Relaxed structures: amorphous Ge26In11Se63

A learned potential made each cell by melting and quenching, and DFT then relaxed it at 0 K.

A cell of the glass, with its volume free (Ge27In12Se66), relaxed in r2SCAN+rVV10:
105
Lattice="14.3756 0 0 0 14.3756 0 0 0 14.3756" pbc="T T T"
Ge 11.879 10.342 0.104
Se 1.36 3.794 0.212
In 0.394 7.874 0.316
In 10.721 2.056 0.44
Se 10.864 8.207 0.488
Ge 3.112 5.39 0.588
Se 14.168 10.398 0.577
Se 6.362 9.249 0.691
Ge 8.643 4.781 0.762
Se 3.12 13.046 1.391
Se 10.6 11.751 1.524
Se 5.709 1.441 1.586
Ge 12.214 13.466 1.742
Se 10.744 4.737 1.824
Se 13.915 6.784 2.516
Ge 1.529 3.527 2.568
Se 7.185 5.332 2.551
Ge 5.02 13.829 2.614
Se 10.966 0.852 2.67
Se 2.022 9.946 2.845
Se 6.723 12.143 2.751
Se 3.187 5.176 2.975
Se 13.938 12.914 3.255
Se 2.513 1.492 3.389
In 6.588 2.852 3.518
Se 13.742 3.32 3.475
Se 5.142 7.609 3.639
Ge 0.37 8.525 3.838
Se 8.961 8.79 4.003
In 0.016 0.891 4.176
In 9.444 5.012 4.264
Se 12.693 9.855 4.337
Ge 3.429 8.949 4.502
Se 8.77 2.475 4.97
Ge 6.112 12.079 5.016
Se 4.655 13.974 4.988
Ge 10.955 8.271 5.174
Se 11.781 6.047 5.317
Se 5.178 3.57 5.621
In 6.872 8.071 5.602
Se 1.637 7.956 5.767
Se 1.717 12.196 5.795
In 2.981 2.037 6.016
Se 4.961 10.233 6.038
Se 12.219 2.979 6.428
Se 8.055 5.807 6.405
In 13.795 11.364 6.407
Ge 10.061 11.367 6.556
Se 7.747 12.64 6.635
Se 11.837 13.366 6.568
Se 0.731 0.57 6.749
Se 1.724 4.269 6.859
Ge 7.376 3.399 6.966
Se 10.591 8.741 7.423
Ge 14.361 2.731 7.497
Se 4.185 6.749 7.509
Ge 3.23 12.275 7.967
In 11.694 6.469 8.184
Ge 4.063 4.397 8.317
Se 7.379 8.683 8.407
Se 3.007 9.858 8.594
Se 13.347 10.2 8.622
Se 3.583 1.065 8.738
Ge 11.46 2.871 8.67
Ge 6.127 0.556 8.795
Se 14.215 6.529 8.87
Ge 11.185 13.595 8.857
Se 9.805 1.15 9.006
In 7.249 11.279 8.999
Se 9.977 11.545 9.134
Se 10.107 4.667 9.257
Ge 5.512 7.428 9.318
Ge 1.051 10.637 9.62
Se 13.592 2.826 9.74
Se 1.676 12.888 9.829
Se 6.463 5.332 10.081
Se 5.61 12.852 10.06
Se 12.953 13.729 10.403
Ge 13.648 7.661 10.846
Se 11.256 7.87 10.842
Ge 4.038 1.951 10.947
Se 6.358 1.984 10.934
Se 2.897 4.169 10.851
Se 4.187 7.845 11.276
Se 0.668 9.384 11.62
Ge 4.714 5.562 11.715
Ge 9.416 2.474 11.843
Se 7.749 10.143 11.772
Se 11.423 11.01 12.255
Ge 11.768 13.357 12.436
Se 3.799 11.076 12.601
Se 11.664 3.373 12.731
Se 3.035 0.853 12.839
Se 13.951 6.196 12.771
Se 9.729 0.121 12.906
In 11.255 6.135 12.857
Se 8.521 6.017 13.076
Ge 6.073 10.801 13.311
Ge 4.134 13.218 13.602
In 8.48 8.606 13.773
Se 5.161 4.689 13.873
Se 6.486 13.117 13.852
Se 13.344 14.074 14.074
Se 8.16 2.66 14.236
Se 2.939 7.598 14.266

A cell of the glass, with its volume free (Ge26In10Se62), relaxed in r2SCAN+rVV10:
98
Lattice="14.1834 0 0 0 14.1834 0 0 0 14.1834" pbc="T T T"
Se 1.637 1.462 0.086
Ge 4 1.41 0.181
Se 11.611 5.793 0.154
Se 6.353 7.718 0.416
Se 9.066 0.165 0.66
Ge 0.349 9.374 0.865
Se 0.931 11.669 0.861
Ge 8.418 8.717 0.993
Ge 11.317 0.377 1.117
Se 7.938 3.892 1.466
Se 1.116 5.174 1.524
Se 12.264 9.529 1.5
Se 4.612 11.566 1.458
Se 8.196 10.926 1.868
Ge 11.642 7.297 2.022
Se 5.009 0.862 2.221
Se 11.889 2.525 2.198
Se 2.121 8.517 2.188
Ge 2.567 10.861 2.418
Se 11.741 12.755 2.584
Se 9.389 7.381 2.72
In 5.742 3.287 2.775
Ge 6.135 10.65 3.024
Se 0.719 0.498 3.212
In 9.431 2.792 3.312
Se 13.089 6.438 3.644
Se 5.294 8.533 3.595
Se 4.009 5.068 3.657
Ge 13.253 1.865 4.154
Se 8.515 0.552 4.302
Ge 10.55 13.614 4.476
Se 2.643 11.467 4.714
Se 10.194 4.628 4.942
Ge 13.667 8.558 4.914
Se 6.254 12.107 4.94
Se 0.07 3.583 5.307
In 0.903 13.367 5.386
Se 6.645 3.087 5.459
Se 10.377 11.535 5.634
Se 1.807 7.739 5.749
Se 11.989 0.749 5.838
Ge 4.929 4.63 5.752
In 5.443 8.925 6.136
Ge 8.092 11.195 6.136
Ge 12.46 5.063 6.313
Se 8.037 8.934 6.52
Se 12.234 8.292 6.982
In 9.079 3.722 7.106
In 1.612 9.958 7.102
Se 3.298 3.517 7.174
Se 5.207 6.514 7.239
Se 13.839 11.766 7.215
Se 1.715 0.668 7.35
Se 4.11 10.536 7.841
In 2.56 6.137 7.868
Se 8.808 6.126 8.168
Se 11.633 3.607 8.324
Se 7.58 12.333 8.294
Se 0.214 5.308 8.5
Se 8.491 1.631 8.579
Ge 13.471 7.465 8.81
Ge 0.626 13.399 8.78
Ge 10.167 12.653 8.876
Se 5.203 0.505 9.169
Ge 4.472 2.76 9.228
Ge 10.558 5.377 9.502
Se 10.065 10.091 9.502
Se 0.797 9.176 9.557
Se 13.042 0.513 9.729
Se 6.108 4.353 9.776
Ge 7.719 10.492 9.895
Se 6.543 8.433 10
In 3.75 9.018 9.956
Ge 7.934 2.943 10.473
Se 3.429 6.498 10.502
Se 1.984 12.542 10.548
Se 2.552 2.397 10.633
Se 11.923 7.038 10.589
Ge 3.492 0.222 10.814
Se 9.61 4.362 11.434
Se 9.888 13.29 11.421
Ge 12.27 13.557 11.672
Se 7.019 11.638 11.825
In 10.555 10.752 12.072
Se 13.068 11.395 12.136
Se 0.559 4.509 12.196
Se 7.238 1.67 12.302
Se 3.523 9.734 12.468
In 6.19 9.269 12.562
Ge 2.875 7.311 12.874
Se 4.484 13.777 12.896
Se 0.328 8.086 12.964
Se 9.459 8.639 13.04
Se 12.654 0.943 13.412
Ge 9.076 2.407 13.769
Se 4.387 3.738 13.808
Ge 13.908 5.882 13.917
Ge 1.991 3.77 13.981

A cell of the glass, with its volume free (Ge26In12Se64), relaxed in r2SCAN+rVV10:
102
Lattice="14.3845 0 0 0 14.3845 0 0 0 14.3845" pbc="T T T"
Se 4.442 12.051 0.048
Ge 9.302 0.542 0.303
Ge 6.868 12.384 0.323
Se 6.428 8.375 0.373
Se 7.363 3.713 0.603
Se 10.711 13.029 0.555
Se 6.946 0.296 0.726
Se 11.817 9.966 0.715
In 1.345 2.355 0.825
Se 9.429 6.662 0.839
Se 1.385 4.956 0.901
Ge 5.112 4.309 1.088
Ge 13.707 6.01 1.268
In 1.606 9.714 1.631
Se 3.984 2.294 1.803
Se 10.282 2.025 1.856
Se 1.28 0.07 2.044
Se 7.919 11.133 2.075
Ge 8.324 3.107 2.663
Se 0.104 7.807 2.725
Se 3.998 9.386 2.681
Se 12.369 4.814 2.8
Ge 13.276 13.01 2.811
Se 4.778 5.811 2.856
Ge 10.386 6.129 2.918
In 12.229 9.185 3.156
Se 1.074 11.426 3.634
In 3.319 3.888 3.813
Se 6.78 1.82 3.934
Se 4.893 13.053 4.006
Se 8.83 4.853 4.13
Ge 3.413 11.168 4.07
Ge 0.743 0.932 4.185
Ge 6.908 11.794 4.161
Se 12.866 0.356 4.439
Se 0.769 3.314 4.37
Se 10.406 7.919 4.414
Se 11.914 11.37 4.591
Se 6.664 9.587 4.999
Se 2.518 6.72 5.089
Se 8.56 12.787 5.621
Se 2.174 14.372 5.746
Ge 7.554 2.001 6.164
Se 4.21 3.246 6.174
Se 9.838 1.389 6.333
Se 13.724 8.477 6.292
Se 3.274 10.846 6.495
Se 11.647 4.853 6.747
Ge 12.857 10.616 6.663
In 1.895 8.53 6.842
In 1.672 2.341 6.911
Ge 3.587 5.525 6.922
Ge 5.53 9.978 7.034
Se 5.932 0.662 7.299
Se 7.676 4.123 7.296
Se 5.257 7.63 7.441
Ge 9.97 3.417 7.59
Ge 7.394 13.228 7.684
Se 13.591 1.664 7.795
Se 1.274 4.96 7.882
Ge 11.129 7.294 7.854
Se 0.037 11.981 7.879
Se 11.12 10.613 8.348
Se 8.744 7.256 8.742
Se 6.302 11.413 8.743
Ge 12.788 4.103 9.006
Se 2.872 1.782 9.356
Se 9.029 13.775 9.383
Se 2.047 8.381 9.484
Ge 4.175 7.471 9.571
Ge 12.884 11.512 9.654
In 0.317 0.521 9.815
Se 10.559 3.078 9.812
Ge 2.26 4.047 9.831
Se 4.402 5.127 10.116
Se 12.064 6.664 10.153
In 7.389 3.136 10.353
Se 2.181 12.437 10.676
Se 12.364 13.614 10.686
Ge 9.8 6.951 10.79
Se 5.697 0.328 10.996
Se 5.664 8.569 11.102
Se 13.564 9.878 11.219
Ge 7.829 13.829 11.463
Se 0.693 4.321 11.583
Ge 0.514 1.967 11.992
Se 8.615 5.297 12.047
Se 9.89 8.869 12.234
Ge 0.908 11.127 12.236
Se 9.357 1.114 12.363
In 3.776 13.692 12.422
Se 7.852 11.72 12.633
In 6.494 6.595 12.888
Se 2.714 1.687 12.979
Se 4.522 4.908 13.277
Se 1.961 9.187 13.345
In 4.62 9.535 13.41
In 12.643 13.769 13.36
Se 12.911 6.581 13.5
Se 13.231 1.968 13.722
Ge 11.056 7.982 14.111
Se 0.429 12.448 14.095

A cell of the glass, with its volume free (Ge26In10Se62), relaxed in r2SCAN+rVV10:
98
Lattice="14.3629 0 0 0 14.3629 0 0 0 14.3629" pbc="T T T"
Se 13.346 9.398 0.069
Ge 1.941 14.052 0.122
Ge 7.505 11.683 0.321
Se 5.169 11.469 0.44
In 4.473 2.617 0.46
Se 2.733 9.013 0.668
Se 11.258 11.831 0.677
Ge 13.238 1.443 0.779
In 7.651 1.183 0.873
Se 14.326 6.005 1.077
In 4.179 6.855 1.106
Ge 10.287 3.964 1.403
Se 6.623 7.618 1.383
Se 5.271 0.318 1.547
Se 0.999 2.493 1.503
Ge 7.414 4.341 2.157
Se 0.594 12.137 2.257
Se 10.236 8.368 2.437
Ge 12.693 12.706 2.403
Ge 10.146 10.774 2.478
Se 8.006 11.752 2.671
Se 8.914 2.238 2.816
Se 12.437 0.632 2.89
Se 12.224 4.027 2.908
Se 5.149 3.349 3.178
Se 3.345 6.941 3.527
Se 3.523 11.128 3.6
Se 0.178 8.625 3.987
Ge 1.224 10.734 4.078
Se 11.451 11.72 4.319
Se 2.997 0.551 4.422
Ge 9.103 7.727 4.445
Ge 4.17 5.022 4.533
Se 7.004 8.926 4.679
Se 8.988 5.381 4.793
Ge 11.263 4.48 4.974
Se 2.078 4.116 5.223
Ge 3.158 12.75 5.332
In 12.646 9.523 5.476
Se 10.99 2.25 5.869
Se 12.863 5.809 6.017
Se 1.16 11.781 6.23
Ge 2.488 2.025 6.262
Se 5.756 5.448 6.33
Se 10.315 8.531 6.335
Ge 5.632 7.799 6.414
Se 3.436 8.522 6.42
Se 8.459 12.84 6.434
Se 4.938 12.642 6.887
Se 0.306 1.552 7.02
In 8.379 10.298 6.986
Se 12.441 12.891 7.42
In 13.933 3.948 7.611
Se 4.212 2.357 7.808
Se 8.009 3.194 7.798
Se 13.506 9.224 7.932
In 4.231 10.39 8.015
Ge 10.221 2.513 8.105
Ge 10.143 13.1 8.062
Se 6.56 8.938 8.38
Ge 11.734 6.385 8.919
Ge 12.392 11.023 8.875
Ge 4.396 0.207 8.987
Se 0.984 5.719 8.979
Se 9.307 6.783 9.105
Se 11.896 3.77 9.327
Se 9.946 11.023 9.299
Se 10.161 0.579 9.539
Se 1.848 14.045 9.483
Se 2.554 10.074 9.955
Ge 7.304 3.051 10.103
Se 6.311 1.058 10.641
Se 6.194 5.12 10.562
Ge 2.683 12.326 10.749
Ge 8.479 5.655 10.992
Se 13.274 11.38 11
Se 5.122 12.254 11.045
Ge 0.113 5.695 11.135
Se 9.29 3.447 11.378
Se 12.24 6.543 11.544
In 13.29 8.965 11.883
Se 1.39 7.557 11.993
Se 5.414 8.005 12.057
Se 0.401 3.596 12.188
In 4.168 10.217 12.663
Se 3.245 1.179 12.834
Se 1.903 11.848 12.943
Se 9.055 6.68 13.036
In 5.276 13.859 13.239
Se 8.614 10.068 13.402
Se 8.065 13.672 13.41
Ge 7.226 8.102 13.539
Se 13.925 14.154 13.631
Se 3.4 4.923 13.833
Se 11.572 2.701 14.067
Se 6.889 3.449 14.103
Ge 1.127 4.296 14.34
Ge 0.767 7.92 14.335

A cell of the glass, with its volume free (Ge26In12Se64), relaxed in r2SCAN+rVV10:
102
Lattice="14.3858 0 0 0 14.3858 0 0 0 14.3858" pbc="T T T"
In 1.741 11.89 0.128
Se 1.479 3.773 0.177
Se 7.246 6.001 0.339
Ge 10.077 10.617 0.332
Se 1.308 9.212 0.591
Se 13.398 0.85 0.737
Ge 4.961 13.415 0.693
Se 11.746 9.028 1.001
Se 4.359 11.116 1.099
Se 5.199 2.879 1.165
Se 8.003 9.918 1.169
In 2.689 1.83 1.398
In 4.85 5.764 1.508
Se 10.718 12.645 1.471
Se 10.284 4.898 2.025
Se 13.889 6.616 1.964
Ge 0.809 4.646 2.223
Se 0.4 11.986 2.399
In 7.847 12.726 2.465
Ge 14.06 14.203 2.783
Se 4.64 8.032 2.955
Se 8.39 1.603 3.068
Ge 5.998 1.804 3.101
Ge 12.288 5.304 3.148
Se 4.92 14.032 3.066
Se 2.933 4.8 3.36
Se 1.483 1.142 3.642
Se 13.679 3.433 3.613
Se 8.217 6.71 3.725
Se 12.041 13.945 4.108
Ge 2.455 12.691 4.324
Ge 6.332 7.768 4.608
Se 1.03 8.577 4.68
Se 5.493 2.97 5.082
In 2.97 6.839 5.072
Se 3.868 10.644 5.102
Ge 8.527 0.885 5.327
Se 11.689 6.03 5.399
Se 8.884 12.977 5.422
In 9.635 7.936 5.495
Se 7.224 9.769 5.56
Se 0.363 11.966 5.737
Se 10.549 1.979 6.341
In 13.904 7.133 6.291
Se 11.097 9.94 6.309
Ge 12.282 0.146 6.405
Se 5.231 6.682 6.411
Se 6.557 1.462 6.557
Ge 1.925 10.051 6.653
Se 3.358 14.086 6.657
Ge 5.046 12.137 6.766
Se 14.349 1.198 6.888
Se 1.393 5.277 6.867
Ge 1.173 13.544 7.318
Ge 6.69 8.882 7.888
In 9.345 12.941 7.991
Se 8.924 7.424 8.09
Se 11.946 13.009 8.146
Se 8.327 4.069 8.397
Ge 10.079 9.483 8.403
Ge 9.596 2.178 8.639
Se 14.26 8.241 8.615
Se 4.338 10.712 8.739
Se 3.177 2.797 8.755
Ge 1.494 6.572 8.939
Se 8.202 10.832 9.058
Se 8.206 0.435 9.345
Ge 0.635 3.046 9.421
Se 0.885 12.56 9.44
Se 3.677 7.205 9.517
Se 11.731 2.379 9.632
Se 11.729 5.757 9.824
Se 11.652 9.787 10.122
Ge 3.13 12.172 10.127
In 3.753 4.806 10.569
In 9.242 5.223 10.633
Se 4.583 13.97 10.593
Ge 3.228 1.546 10.818
Se 1.007 5.165 10.827
Se 6.576 5.701 10.765
Ge 11.73 7.643 11.175
Se 0.96 1.414 11.337
Ge 11.231 2.27 11.98
Se 2.325 10.815 11.973
Se 6.243 9.039 12.142
Se 4.473 2.945 12.242
Se 10.997 14.292 12.227
Se 13.81 7.833 12.317
Se 9.131 3.276 12.537
Se 9.554 11.103 12.511
Se 9.886 7.205 12.666
Ge 6.122 6.739 12.812
Se 13.555 11.804 13.041
Se 12.839 3.57 13.063
In 3.984 9.356 13.412
Se 3.781 6.62 13.533
Ge 7.228 11.183 13.454
In 10.809 5 13.869
Ge 13.571 9.518 13.955
Se 2.986 14.289 13.99
Ge 12.132 13.488 14.149
Se 7.029 13.951 14.236

A cell of the glass, with its volume free (Ge26In10Se62), relaxed in r2SCAN+rVV10:
98
Lattice="14.0999 0 0 0 14.0999 0 0 0 14.0999" pbc="T T T"
Ge 2.436 5.336 0.037
Se 4.798 11.583 0.034
Se 7.817 5.554 0.161
Ge 6.954 7.741 0.194
Se 12.242 9.789 0.256
Ge 4.95 13.91 0.517
Se 7.279 0.324 0.734
Se 1.091 12.605 0.845
Se 1.165 3.23 0.935
Se 8.383 9.544 0.852
Se 4.586 4.343 1.032
Se 11.658 6.404 1.56
Ge 3.036 8.704 1.793
Se 9.662 3.024 1.985
Se 5.44 8.057 2.125
Ge 3.164 2.753 2.16
Se 2.02 6.586 2.38
Se 13.62 0.826 2.497
Se 3.862 0.522 2.553
In 11.696 8.864 2.621
Se 10.143 13.252 2.684
Ge 7.805 13.581 2.886
Ge 10.694 4.849 3.066
Se 6.468 11.635 3.108
Se 6.665 3.044 3.198
Ge 4.376 5.82 3.182
Se 2.967 10.325 3.456
In 11.334 1.679 3.555
Se 13.363 11.434 3.987
Se 9.764 9.586 4.235
Se 12.437 4.018 4.312
Se 2.794 3.488 4.399
Se 9.042 6.027 4.391
Ge 13.825 13.716 4.469
Se 13.267 7.875 4.649
Ge 5.061 2.976 4.984
Ge 7.879 4.082 4.967
In 10.84 12.028 5.02
Ge 7.523 0.576 5.119
In 1.069 9.693 5.221
Ge 6.531 11.308 5.447
Se 1.816 13.916 5.559
Se 11.981 0.319 5.846
Se 9.115 2.235 5.892
Se 5.328 0.852 6.017
Se 6.732 8.988 5.97
In 11.27 8.665 6.218
Se 6.023 4.706 6.325
Se 2.881 7.896 6.446
Se 4.403 11.715 6.4
Se 8.229 12.729 6.431
Se 0.268 3.075 6.8
Ge 4.637 9.429 7.03
Ge 11.515 4.837 7.423
Ge 1.104 0.981 7.52
Se 11.279 10.931 7.487
Se 1.135 10.88 7.629
Se 3.193 4.635 8.006
Se 13.61 6.253 8.028
Se 10.217 7.064 7.995
Ge 0.909 4.44 8.651
Se 13.498 13.905 8.696
Se 6.53 2.306 8.931
In 1.915 8.728 8.945
Ge 13.186 11.254 9.102
Se 2.786 0.865 9.207
Se 8.306 10.261 9.203
Se 4.566 9.471 9.364
Se 10.79 3.877 9.641
Se 6.4 6.036 9.567
Se 9.672 14.035 9.675
Ge 3.955 5.686 9.995
In 11.924 7.482 9.989
Ge 7.724 1.002 10.523
Ge 1.077 13.799 10.456
In 6.981 8.549 10.63
Se 13.664 9.278 10.573
Se 0.53 3.224 10.652
Ge 6.414 3.809 10.745
Ge 8.626 12.092 10.652
Se 2.195 6.952 10.816
Se 2.305 11.811 11.09
Ge 12.441 3.986 11.3
Se 6.58 13.162 11.28
Se 4.242 4.047 11.667
Se 9.656 7.851 11.754
Se 13.785 0.599 12.12
Se 12.835 6.193 12.094
Se 7.945 2.762 12.186
Se 10.298 11.763 12.307
Se 5.431 8.371 12.645
Se 4.034 1.066 12.87
Se 11.443 3.167 13.272
Ge 10.111 9.64 13.331
In 10.393 5.655 13.42
Ge 2.481 11.455 13.502
In 1.603 0.79 13.819
Se 2.059 9.095 13.778
